Relaxed crystal structures

TiWO4 (P21/m), relaxed in r2SCAN:
{"group": "P2_1/m", "cell": {"a": 9.487, "b": 2.95, "c": 4.779, "beta": 89.26}, "sites": [["W", "2e", 0.1134, 0.25, 0.029], ["Ti", "2e", 0.3628, 0.75, 0.5146], ["O", "2e", 0.0425, 0.75, 0.2777], ["O", "2e", 0.2163, 0.75, 0.8167], ["O", "2e", 0.4577, 0.25, 0.697], ["O", "2e", 0.2774, 0.25, 0.3049]]}

CaTiWFeCoAs3 (P3m1), relaxed in r2SCAN:
{"group": "P3m1", "cell": {"a": 3.93, "c": 10.289}, "sites": [["As", "1a", 0, 0, 0], ["Fe", "1b", "1/3", "2/3", 0.0976], ["W", "1c", "2/3", "1/3", 0.1616], ["As", "1b", "1/3", "2/3", 0.3254], ["Co", "1c", "2/3", "1/3", 0.3942], ["Ti", "1a", 0, 0, 0.4935], ["As", "1c", "2/3", "1/3", 0.6242], ["Ca", "1b", "1/3", "2/3", 0.803]]}

NaTiWCo2As3 (P3m1), relaxed in r2SCAN:
{"group": "P3m1", "cell": {"a": 3.904, "c": 10.535}, "sites": [["As", "1a", 0, 0, 0], ["Co", "1b", "1/3", "2/3", 0.0999], ["W", "1c", "2/3", "1/3", 0.1635], ["As", "1b", "1/3", "2/3", 0.3244], ["Co", "1c", "2/3", "1/3", 0.3842], ["Ti", "1a", 0, 0, 0.4961], ["As", "1c", "2/3", "1/3", 0.6131], ["Na", "1b", "1/3", "2/3", 0.7965]]}

LiTiWCo2As3 (P3m1), relaxed in r2SCAN:
{"group": "P3m1", "cell": {"a": 3.889, "c": 9.899}, "sites": [["As", "1a", 0, 0, 0], ["Co", "1b", "1/3", "2/3", 0.1073], ["W", "1c", "2/3", "1/3", 0.1758], ["As", "1b", "1/3", "2/3", 0.3468], ["Co", "1c", "2/3", "1/3", 0.412], ["Ti", "1a", 0, 0, 0.5292], ["As", "1c", "2/3", "1/3", 0.6562], ["Li", "1b", "1/3", "2/3", 0.8074]]}

NaTi3W2Fe2Co3As6 (P3m1), relaxed in r2SCAN:
{"group": "P3m1", "cell": {"a": 3.926, "c": 20.195}, "sites": [["As", "1a", 0, 0, 0], ["Co", "1b", "1/3", "2/3", 0.0513], ["W", "1c", "2/3", "1/3", 0.0847], ["As", "1b", "1/3", "2/3", 0.1674], ["Fe", "1c", "2/3", "1/3", 0.2014], ["Ti", "1a", 0, 0, 0.2438], ["As", "1c", "2/3", "1/3", 0.3223], ["Co", "1a", 0, 0, 0.3657], ["Ti", "1b", "1/3", "2/3", 0.4024], ["As", "1a", 0, 0, 0.4826], ["Fe", "1b", "1/3", "2/3", 0.5274], ["W", "1c", "2/3", "1/3", 0.5649], ["As", "1b", "1/3", "2/3", 0.6478], ["Co", "1c", "2/3", "1/3", 0.6791], ["Ti", "1a", 0, 0, 0.7378], ["As", "1c", "2/3", "1/3", 0.7984], ["Na", "1b", "1/3", "2/3", 0.8957]]}

NaCaTi2W2FeCo3As6 (Pm), relaxed in r2SCAN:
{"group": "Pm", "cell": {"a": 6.775, "b": 3.918, "c": 10.38, "beta": 89.99}, "sites": [["As", "1a", 0, 0, 0], ["As", "1b", 0.4973, 0.5, -0.0014], ["Fe", "1a", 0.3342, 0, 0.0999], ["Co", "1b", 0.8305, 0.5, 0.0972], ["W", "1a", 0.6639, 0, 0.1616], ["W", "1b", 0.1673, 0.5, 0.1637], ["As", "1a", 0.331, 0, 0.3261], ["As", "1b", 0.8328, 0.5, 0.3249], ["Co", "1a", 0.6655, 0, 0.3882], ["Co", "1b", 0.1652, 0.5, 0.392], ["Ti", "1a", -0.002, 0, 0.4966], ["Ti", "1b", 0.4995, 0.5, 0.4949], ["As", "1a", 0.6653, 0, 0.6184], ["As", "1b", 0.1651, 0.5, 0.6215], ["Ca", "1a", 0.3327, 0, 0.8009], ["Na", "1b", 0.8314, 0.5, 0.7997]]}

Na2CaTi3W3FeCo5As9 (P31m), relaxed in r2SCAN:
{"group": "P31m", "cell": {"a": 6.774, "c": 10.417}, "sites": [["As", "3c", 0.3332, 0, 0], ["Fe", "1a", 0, 0, 0.1014], ["Co", "2b", "1/3", "2/3", 0.0989], ["W", "3c", 0.6688, 0, 0.1638], ["As", "1a", 0, 0, 0.3269], ["As", "2b", "1/3", "2/3", 0.3258], ["Co", "3c", 0.6671, 0, 0.3893], ["Ti", "3c", 0.3336, 0, 0.4971], ["As", "3c", 0.6662, 0, 0.6191], ["Ca", "1a", 0, 0, 0.8008], ["Na", "2b", "1/3", "2/3", 0.7998]]}

Na2CaTi3W3FeCo5As9 (Cm), relaxed in r2SCAN:
{"group": "Cm", "cell": {"a": 20.308, "b": 3.914, "c": 10.423, "beta": 90.02}, "sites": [["As", "2a", 0, 0, 0], ["As", "2a", 0.3327, 0, -0.001], ["As", "2a", 0.666, 0, -0.0012], ["Fe", "2a", 0.1115, 0, 0.1003], ["Co", "2a", 0.4438, 0, 0.0984], ["Co", "2a", 0.7771, 0, 0.0977], ["W", "2a", 0.2212, 0, 0.1624], ["W", "2a", 0.556, 0, 0.1642], ["W", "2a", 0.8885, 0, 0.1619], ["As", "2a", 0.1103, 0, 0.3261], ["As", "2a", 0.4445, 0, 0.3248], ["As", "2a", 0.7774, 0, 0.3244], ["Co", "2a", 0.2218, 0, 0.3881], ["Co", "2a", 0.5551, 0, 0.3919], ["Co", "2a", 0.8888, 0, 0.3846], ["Ti", "2a", -0.0004, 0, 0.4963], ["Ti", "2a", 0.3329, 0, 0.4965], ["Ti", "2a", 0.6666, 0, 0.4951], ["As", "2a", 0.2222, 0, 0.618], ["As", "2a", 0.555, 0, 0.6213], ["As", "2a", 0.8885, 0, 0.6145], ["Ca", "2a", 0.1112, 0, 0.8007], ["Na", "2a", 0.4407, 0, 0.7985], ["Na", "2a", 0.7805, 0, 0.7979]]}

NaCaTi2W2Co4GeAs5 (Pm), relaxed in r2SCAN:
{"group": "Pm", "cell": {"a": 6.792, "b": 3.926, "c": 10.35, "beta": 89.92}, "sites": [["As", "1a", 0, 0, 0], ["As", "1b", 0.4989, 0.5, -0.0012], ["Co", "1a", 0.3338, 0, 0.0954], ["Co", "1b", 0.8317, 0.5, 0.0983], ["W", "1a", 0.6648, 0, 0.1636], ["W", "1b", 0.1673, 0.5, 0.1662], ["Ge", "1a", 0.3321, 0, 0.3259], ["As", "1b", 0.833, 0.5, 0.3261], ["Co", "1a", 0.6694, 0, 0.3863], ["Co", "1b", 0.1623, 0.5, 0.3903], ["Ti", "1a", 0.0002, 0, 0.4968], ["Ti", "1b", 0.4979, 0.5, 0.4929], ["As", "1a", 0.6649, 0, 0.6174], ["As", "1b", 0.1658, 0.5, 0.6214], ["Ca", "1a", 0.3331, 0, 0.7983], ["Na", "1b", 0.8316, 0.5, 0.7972]]}

NaCaTi2W2Co4GeAs5 (Pm), relaxed in r2SCAN:
{"group": "Pm", "cell": {"a": 6.793, "b": 3.925, "c": 10.547, "beta": 102.33}, "sites": [["As", "1a", 0, 0, 0], ["As", "1b", 0.5004, 0.5, -0.0012], ["Co", "1a", 0.3654, 0, 0.0919], ["Co", "1b", 0.8651, 0.5, 0.0972], ["W", "1a", 0.7201, 0, 0.1637], ["W", "1b", 0.2231, 0.5, 0.1644], ["Ge", "1a", 0.4411, 0, 0.3251], ["As", "1b", 0.9429, 0.5, 0.3266], ["Co", "1a", 0.7989, 0, 0.387], ["Co", "1b", 0.2933, 0.5, 0.3894], ["Ti", "1a", 0.1676, 0, 0.4991], ["Ti", "1b", 0.6634, 0.5, 0.4947], ["As", "1a", 0.8718, 0, 0.619], ["As", "1b", 0.3744, 0.5, 0.6219], ["Ca", "1a", 0.6028, 0, 0.8055], ["Na", "1b", 0.0985, 0.5, 0.8006]]}
